Relaxed structures from a DFT study of one K atom on free-standing monolayer 1H-WSe2 with one W vacancy

They can include metastable forms and reference structures, such as a clean host or a free molecule. Learned potentials proposed many of the starting structures, and made any amorphous part.

A slab (KSe54W26, net moment 1 μB), relaxed in r2SCAN+rVV10:
81
Lattice="14.8463 8.5715 0 -14.8463 8.5715 0 0 0 17" pbc="T T F"
Se -13.012 7.511 5.529
Se -9.807 7.589 5.636
Se 3.373 13.266 5.634
Se 3.236 1.904 5.704
Se -8.2 4.733 5.682
Se -4.922 4.742 5.724
Se 1.636 4.803 5.722
Se 4.929 4.762 5.699
Se 8.23 4.761 5.713
Se -6.568 7.605 5.689
Se -3.291 7.626 5.708
Se -0.009 7.631 5.715
Se 3.292 7.631 5.702
Se 6.594 7.607 5.707
Se -8.264 10.479 5.687
Se -4.965 10.473 5.701
Se -1.66 10.491 5.698
Se 1.638 10.486 5.687
Se 4.975 10.455 5.69
Se 8.279 10.462 5.724
Se -3.348 13.318 5.715
Se -0.032 13.388 5.7
Se -3.257 1.881 5.805
Se -1.648 4.757 5.759
Se 9.898 7.618 5.754
Se 0.006 1.815 5.936
Se -1.592 16.218 5.909
W -11.483 8.499 7.271
W -8.223 8.564 7.344
W 3.317 11.409 7.344
W 1.748 14.269 7.265
W 4.982 14.265 7.319
W -4.943 2.854 7.418
W 1.594 2.932 7.406
W 4.924 2.851 7.354
W -6.582 5.707 7.367
W -3.305 5.744 7.393
W 0 5.748 7.406
W 3.301 5.737 7.377
W 6.574 5.703 7.376
W -4.948 8.572 7.368
W -1.653 8.596 7.376
W 1.645 8.595 7.368
W 4.947 8.568 7.368
W 8.219 8.559 7.392
W -6.621 11.419 7.366
W -3.319 11.414 7.374
W 6.612 11.416 7.367
W -0.007 11.453 7.351
W -4.979 14.266 7.402
W -1.75 14.294 7.395
W -1.66 2.903 7.489
W 11.497 8.557 7.482
Se -13.237 7.643 8.787
Se 4.927 4.742 9.038
Se -8.242 4.757 9.019
Se -9.873 7.593 8.987
Se -6.596 7.615 9.028
Se 3.293 7.644 9.038
Se 6.568 7.603 9.049
Se -3.302 7.653 9.05
Se 0 7.664 9.049
Se -11.59 10.412 8.975
Se -8.275 10.462 9.021
Se -4.973 10.468 9.037
Se -1.643 10.505 9.036
Se 1.646 10.507 9.02
Se 4.952 10.474 9.028
Se -6.637 13.309 9.048
Se 3.331 13.325 8.987
Se 0.031 13.408 8.966
Se -4.952 4.779 9.06
Se -1.666 4.847 9.092
Se 1.662 4.825 9.072
Se 9.816 7.588 9.088
Se 8.231 10.469 9.058
Se 11.528 10.484 9.12
Se -3.348 13.29 9.068
Se -0.006 2.079 9.187
Se 13.048 7.542 9.166
K 0.117 17.067 11.471

A slab (KSe54W26, net moment 1 μB), relaxed in r2SCAN+rVV10:
81
Lattice="14.8463 8.5715 0 -14.8463 8.5715 0 0 0 17" pbc="T T F"
Se 13.069 7.562 5.55
Se 9.832 7.603 5.643
Se -3.36 13.287 5.641
Se -3.283 1.929 5.656
Se 4.918 4.734 5.707
Se 8.206 4.741 5.679
Se -8.221 4.754 5.692
Se -4.935 4.77 5.681
Se -1.644 4.799 5.696
Se 1.647 4.778 5.714
Se -9.864 7.603 5.722
Se -6.587 7.614 5.693
Se -3.292 7.636 5.682
Se 0.003 7.636 5.692
Se 3.293 7.623 5.694
Se 6.573 7.598 5.68
Se -8.284 10.469 5.711
Se -4.974 10.466 5.683
Se -1.649 10.489 5.669
Se 1.656 10.488 5.679
Se 4.966 10.462 5.684
Se 8.249 10.469 5.672
Se 3.37 13.299 5.687
Se 0.031 13.391 5.687
Se -0.008 1.882 5.8
Se -13.163 7.599 5.81
Se -11.619 10.426 5.797
W -4.942 2.853 7.334
W 9.866 5.703 7.319
W 8.221 8.561 7.338
W 11.51 8.568 7.264
W -3.312 11.413 7.337
W -0.002 11.445 7.33
W -1.733 14.326 7.257
W 4.924 2.848 7.396
W -1.657 2.897 7.359
W 1.574 2.92 7.429
W -9.853 5.69 7.377
W -6.576 5.707 7.358
W -3.3 5.743 7.354
W 0.004 5.745 7.372
W 3.3 5.733 7.373
W 6.575 5.702 7.358
W -11.486 8.488 7.448
W -8.215 8.564 7.376
W -4.942 8.572 7.356
W -1.648 8.596 7.351
W 1.649 8.593 7.356
W 4.95 8.565 7.355
W -6.617 11.421 7.359
W 3.322 11.407 7.355
W 6.617 11.416 7.351
W 1.77 14.279 7.355
Se 13.315 7.717 8.772
Se -0.003 13.404 8.931
Se -4.929 4.75 9.016
Se -1.66 4.798 9.03
Se 4.936 4.763 9.044
Se 8.237 4.761 9.012
Se -6.565 7.606 9.033
Se -3.289 7.639 9.024
Se 3.296 7.644 9.029
Se 6.594 7.609 9.021
Se 9.9 7.616 8.973
Se -0.003 7.654 9.026
Se -8.251 10.472 9.043
Se -4.955 10.477 9.017
Se -1.645 10.504 9.009
Se 1.641 10.5 9.015
Se 4.97 10.462 9.022
Se 8.264 10.462 9.009
Se 11.556 10.451 8.979
Se -3.322 13.336 8.974
Se 3.359 13.286 9.042
Se 6.641 13.307 9.031
Se 3.259 1.883 9.058
Se -0.01 2.01 9.087
Se 1.651 4.836 9.062
Se -13.045 7.534 9.118
Se -9.8 7.576 9.07
K -1.634 14.693 11.45

A slab (KSe54W26, net moment 1 μB), relaxed in r2SCAN+rVV10:
81
Lattice="14.8463 8.5715 0 -14.8463 8.5715 0 0 0 17" pbc="T T F"
Se -1.837 16.059 5.527
Se 9.801 7.565 5.634
Se -3.372 13.245 5.636
Se -3.236 1.881 5.702
Se -4.932 4.74 5.7
Se 4.92 4.717 5.727
Se -1.639 4.787 5.719
Se -6.598 7.584 5.71
Se -3.295 7.61 5.703
Se 0.007 7.61 5.715
Se 3.289 7.603 5.708
Se 6.565 7.582 5.69
Se -8.281 10.438 5.728
Se -4.977 10.433 5.691
Se -1.64 10.464 5.688
Se 1.659 10.469 5.699
Se 4.962 10.453 5.702
Se 8.261 10.457 5.687
Se -6.648 13.281 5.684
Se 3.34 13.301 5.723
Se 6.612 13.312 5.716
Se 0.031 13.365 5.704
Se 1.646 4.735 5.758
Se -9.904 7.596 5.762
Se -11.591 10.428 5.809
Se -0.006 1.812 5.917
Se 1.569 16.207 5.937
W 8.221 8.541 7.344
W 11.482 8.471 7.265
W -3.319 11.388 7.345
W -4.984 14.243 7.32
W -1.745 14.243 7.269
W -1.594 2.914 7.398
W -6.576 5.681 7.378
W -3.303 5.714 7.377
W -0.003 5.726 7.405
W 3.302 5.721 7.394
W 6.58 5.685 7.368
W -8.22 8.538 7.397
W -4.949 8.546 7.37
W -1.648 8.572 7.368
W 1.652 8.574 7.377
W 4.946 8.55 7.369
W -9.905 11.401 7.421
W -6.614 11.394 7.369
W 0.006 11.429 7.354
W 3.316 11.392 7.376
W 6.62 11.397 7.368
W 9.921 11.399 7.352
W 4.976 14.245 7.408
W 1.741 14.272 7.408
W 1.661 2.883 7.488
W -11.503 8.533 7.492
Se -1.607 16.192 8.783
Se -4.928 4.717 9.038
Se -3.295 7.62 9.039
Se -0.003 7.642 9.049
Se 6.594 7.593 9.029
Se 9.873 7.571 8.986
Se 4.972 10.445 9.038
Se 8.275 10.439 9.021
Se 11.594 10.387 8.967
Se -4.953 10.453 9.03
Se -1.649 10.483 9.021
Se 1.642 10.481 9.039
Se -6.606 13.307 9.02
Se -3.334 13.303 8.987
Se -0.036 13.379 8.975
Se -1.664 4.801 9.071
Se 1.663 4.825 9.091
Se 4.951 4.757 9.061
Se -9.817 7.566 9.094
Se -6.568 7.58 9.052
Se 3.3 7.63 9.05
Se -8.232 10.447 9.063
Se -11.531 10.465 9.125
Se 3.347 13.266 9.073
Se 6.636 13.286 9.05
Se 0.006 2.049 9.173
Se 1.802 16.084 9.189
K -0.133 17.05 11.473

A slab (KSe54W26, net moment 1 μB), relaxed in r2SCAN+rVV10:
81
Lattice="14.8463 8.5715 0 -14.8463 8.5715 0 0 0 17" pbc="T T F"
K 14.723 8.509 5.528
Se 0.006 2.071 7.833
Se -13.047 7.537 7.818
Se 3.313 1.915 7.879
Se -1.663 4.823 7.93
Se 1.663 4.846 7.91
Se 4.95 4.778 7.94
Se -9.82 7.59 7.908
Se -6.57 7.603 7.948
Se -0.003 7.663 7.949
Se 3.3 7.652 7.948
Se -8.233 10.469 7.938
Se 3.345 13.29 7.928
Se 6.635 13.309 7.95
Se -4.928 4.74 7.962
Se 8.24 4.758 7.979
Se -3.295 7.643 7.96
Se 6.595 7.616 7.97
Se 9.874 7.594 8.013
Se 11.596 10.41 8.035
Se -4.954 10.475 7.969
Se -1.649 10.506 7.977
Se 1.642 10.504 7.959
Se 4.972 10.468 7.96
Se 8.276 10.462 7.979
Se -3.334 13.325 8.012
Se -0.035 13.402 8.024
Se -1.606 16.214 8.216
W 1.661 2.906 9.516
W -11.504 8.556 9.513
W -4.925 2.85 9.648
W -1.593 2.939 9.605
W 4.941 2.852 9.581
W -6.576 5.704 9.622
W -3.303 5.737 9.623
W -0.003 5.748 9.595
W 3.302 5.744 9.606
W 6.58 5.707 9.631
W -8.221 8.56 9.604
W -4.95 8.569 9.629
W -1.648 8.595 9.63
W 1.651 8.597 9.621
W 4.946 8.573 9.629
W -6.614 11.416 9.631
W 3.316 11.414 9.622
W 6.62 11.419 9.631
W 0.006 11.452 9.644
W 1.74 14.294 9.595
W 4.976 14.268 9.593
W 9.862 5.694 9.68
W 11.483 8.492 9.736
W 8.222 8.564 9.655
W -3.319 11.41 9.654
W -1.744 14.264 9.729
Se -0.006 1.84 11.091
Se 1.57 16.227 11.07
Se 3.256 1.88 11.195
Se 1.647 4.761 11.244
Se -9.903 7.619 11.241
Se -3.237 1.904 11.3
Se 4.92 4.741 11.273
Se 8.198 4.733 11.316
Se -8.234 4.762 11.284
Se -4.932 4.763 11.3
Se -1.64 4.812 11.283
Se -6.597 7.607 11.29
Se -3.295 7.633 11.296
Se 0.007 7.634 11.283
Se 3.289 7.628 11.29
Se 6.565 7.606 11.309
Se -8.28 10.461 11.273
Se -4.977 10.455 11.308
Se -1.64 10.487 11.31
Se 1.659 10.491 11.298
Se 4.962 10.475 11.296
Se 8.261 10.479 11.312
Se 3.34 13.322 11.278
Se 0.03 13.386 11.296
Se 9.801 7.587 11.366
Se -3.371 13.268 11.363
Se 13.01 7.51 11.472

A slab (KSe54W26, net moment 1 μB), relaxed in r2SCAN+rVV10:
81
Lattice="14.8463 8.5715 0 -14.8463 8.5715 0 0 0 17" pbc="T T F"
K -1.654 2.9 5.485
Se 0.028 2.017 7.93
Se -4.941 4.759 8.091
Se -1.656 4.844 8.067
Se 1.675 4.824 8.055
Se 4.948 4.761 8.095
Se -9.851 7.589 8.122
Se -6.584 7.609 8.109
Se 6.585 7.61 8.112
Se 9.838 7.576 8.115
Se -3.294 7.654 8.103
Se 0.009 7.673 8.096
Se 3.301 7.653 8.103
Se -11.535 10.443 8.088
Se 11.55 10.424 8.108
Se -8.248 10.463 8.112
Se -4.958 10.472 8.119
Se -1.633 10.517 8.131
Se 1.646 10.52 8.131
Se 4.962 10.476 8.122
Se 8.252 10.463 8.111
Se -6.616 13.314 8.119
Se -3.328 13.315 8.138
Se 3.33 13.322 8.138
Se 6.616 13.32 8.12
Se -13.181 7.624 8.225
Se 13.163 7.61 8.209
Se 0.003 13.431 8.227
W -1.595 2.895 9.68
W 1.642 2.894 9.682
W 0.015 5.747 9.73
W -4.932 2.856 9.759
W 4.939 2.856 9.761
W -6.573 5.702 9.774
W -3.304 5.737 9.755
W 3.308 5.738 9.755
W 6.581 5.703 9.778
W -11.494 8.544 9.777
W 11.489 8.502 9.771
W -8.219 8.559 9.784
W -4.946 8.567 9.779
W -1.643 8.593 9.776
W 1.654 8.598 9.778
W 4.95 8.571 9.782
W 8.225 8.56 9.785
W -6.613 11.414 9.786
W -3.317 11.409 9.796
W 3.322 11.416 9.799
W 6.62 11.417 9.786
W 0.007 11.457 9.818
W -4.983 14.259 9.8
W 4.983 14.264 9.801
W -1.758 14.289 9.863
W 1.765 14.308 9.861
Se 0.009 1.74 11.146
Se -3.23 1.882 11.374
Se 3.255 1.9 11.396
Se -4.917 4.75 11.433
Se -1.63 4.763 11.383
Se 1.646 4.762 11.39
Se 4.925 4.755 11.435
Se -6.578 7.601 11.45
Se -3.286 7.621 11.439
Se 0.007 7.623 11.43
Se 3.294 7.622 11.441
Se -8.27 10.469 11.445
Se 8.28 10.473 11.444
Se -8.206 4.747 11.455
Se 8.211 4.742 11.457
Se -13.085 7.56 11.515
Se -9.855 7.607 11.46
Se 6.583 7.605 11.451
Se 9.852 7.597 11.464
Se -4.969 10.456 11.457
Se -1.648 10.482 11.463
Se 1.658 10.485 11.466
Se 4.976 10.461 11.458
Se -3.376 13.274 11.492
Se 3.377 13.285 11.496
Se 0.003 13.388 11.476
Se -1.767 16.112 11.511

A slab (KSe54W26, net moment 1 μB), relaxed in r2SCAN+rVV10:
81
Lattice="14.8463 8.5715 0 -14.8463 8.5715 0 0 0 17" pbc="T T F"
K -0.012 15.577 5.455
Se -13.065 7.555 7.919
Se 13.076 7.56 7.948
Se -8.209 4.739 8.033
Se 8.209 4.741 8.035
Se -9.835 7.598 8.01
Se -6.579 7.6 8.042
Se -3.299 7.62 8.049
Se 3.297 7.62 8.048
Se 6.579 7.601 8.044
Se 9.837 7.599 8.017
Se -8.274 10.466 8.042
Se -4.976 10.458 8.032
Se -1.665 10.464 8.022
Se 1.663 10.463 8.021
Se 4.976 10.457 8.031
Se 8.275 10.466 8.046
Se -3.363 13.285 8
Se -0.004 13.314 7.978
Se 3.361 13.284 7.995
Se -3.226 1.891 8.113
Se 3.228 1.896 8.1
Se -4.924 4.74 8.058
Se 4.924 4.743 8.056
Se -1.641 4.791 8.085
Se 1.639 4.793 8.082
Se -0.001 7.625 8.055
Se 0.001 1.853 8.258
W -1.691 14.256 9.616
W 1.688 14.26 9.607
W -9.867 5.699 9.678
W -6.578 5.697 9.713
W -3.306 5.735 9.732
W 3.304 5.735 9.73
W 6.577 5.698 9.713
W 9.865 5.698 9.683
W -11.506 8.488 9.679
W 11.502 8.483 9.695
W -8.226 8.561 9.704
W -4.95 8.57 9.711
W -1.652 8.586 9.71
W 1.651 8.586 9.71
W 4.948 8.57 9.711
W 8.224 8.56 9.708
W -9.915 11.41 9.724
W -6.619 11.412 9.705
W -3.323 11.409 9.69
W 0 11.429 9.666
W 3.321 11.409 9.687
W 6.617 11.412 9.705
W 9.915 11.41 9.729
W -1.605 2.939 9.798
W 1.609 2.938 9.79
W -0.001 5.751 9.752
Se -13.257 7.665 11.169
Se 13.235 7.651 11.2
Se -3.304 13.331 11.333
Se 3.3 13.335 11.326
Se 0.001 13.377 11.282
Se -4.942 4.747 11.393
Se 4.94 4.745 11.391
Se -1.666 4.847 11.435
Se 1.665 4.843 11.432
Se -9.864 7.588 11.362
Se -6.589 7.606 11.378
Se -3.302 7.647 11.388
Se 3.299 7.646 11.387
Se 6.584 7.605 11.379
Se 9.855 7.585 11.371
Se 0 7.667 11.393
Se -11.584 10.424 11.369
Se 11.583 10.426 11.377
Se -8.258 10.458 11.38
Se -4.961 10.476 11.373
Se -1.647 10.504 11.356
Se 1.646 10.504 11.356
Se 4.958 10.478 11.372
Se 8.255 10.459 11.383
Se -6.611 13.317 11.368
Se 6.607 13.319 11.366
Se 0 2.109 11.545

A slab (KSe54W26, net moment 1 μB), relaxed in r2SCAN+rVV10:
81
Lattice="14.8463 8.5715 0 -14.8463 8.5715 0 0 0 17" pbc="T T F"
Se 0 2.226 6.78
Se -8.18 4.725 6.827
Se -4.912 4.745 6.826
Se 8.175 4.721 6.826
Se 4.914 4.752 6.826
Se -1.665 4.905 6.81
Se 1.667 4.895 6.818
Se 12.874 7.436 6.765
Se -12.903 7.453 6.774
Se -9.77 7.567 6.817
Se -6.558 7.59 6.821
Se 6.554 7.596 6.823
Se 9.75 7.557 6.806
Se -3.294 7.665 6.823
Se 0.001 7.695 6.828
Se 3.292 7.669 6.821
Se -8.275 10.454 6.827
Se -4.99 10.45 6.824
Se -1.646 10.517 6.829
Se 1.649 10.52 6.827
Se 4.989 10.457 6.823
Se 8.282 10.46 6.828
Se -3.431 13.237 6.803
Se 3.421 13.246 6.805
Se -11.59 10.449 6.87
Se 11.617 10.427 6.886
Se -0.006 13.434 6.891
W -4.916 2.844 8.498
W 4.928 2.848 8.499
W 1.652 3.029 8.5
W -1.615 3.053 8.5
W -6.547 5.691 8.498
W 6.547 5.695 8.497
W 9.809 5.663 8.498
W -3.306 5.774 8.499
W -0.002 5.809 8.499
W 3.307 5.782 8.498
W 11.362 8.45 8.499
W -11.388 8.491 8.5
W -8.185 8.546 8.498
W -4.948 8.567 8.498
W -1.654 8.624 8.498
W 1.654 8.628 8.498
W 4.943 8.574 8.498
W 8.187 8.55 8.497
W -6.64 11.396 8.498
W -3.347 11.39 8.498
W 3.346 11.395 8.498
W 6.64 11.399 8.498
W 0.002 11.47 8.499
W -1.862 14.194 8.499
W 1.853 14.217 8.499
W 5.031 14.235 8.499
K -0.017 17.12 8.504
Se -11.589 10.45 10.129
Se 11.615 10.427 10.113
Se -0.007 13.434 10.107
Se 0 2.229 10.222
Se -8.18 4.725 10.169
Se -4.912 4.745 10.171
Se 8.175 4.721 10.169
Se 4.915 4.752 10.17
Se -1.666 4.906 10.188
Se 1.668 4.896 10.181
Se 12.871 7.434 10.235
Se -12.901 7.451 10.228
Se -9.768 7.567 10.181
Se -6.557 7.59 10.174
Se 6.554 7.596 10.171
Se 9.748 7.556 10.19
Se -3.294 7.665 10.173
Se 0.001 7.696 10.17
Se 3.292 7.67 10.175
Se -8.275 10.455 10.169
Se -4.99 10.45 10.171
Se -1.647 10.517 10.168
Se 1.649 10.52 10.169
Se 4.989 10.457 10.172
Se 8.281 10.46 10.167
Se -3.432 13.237 10.194
Se 3.422 13.245 10.192
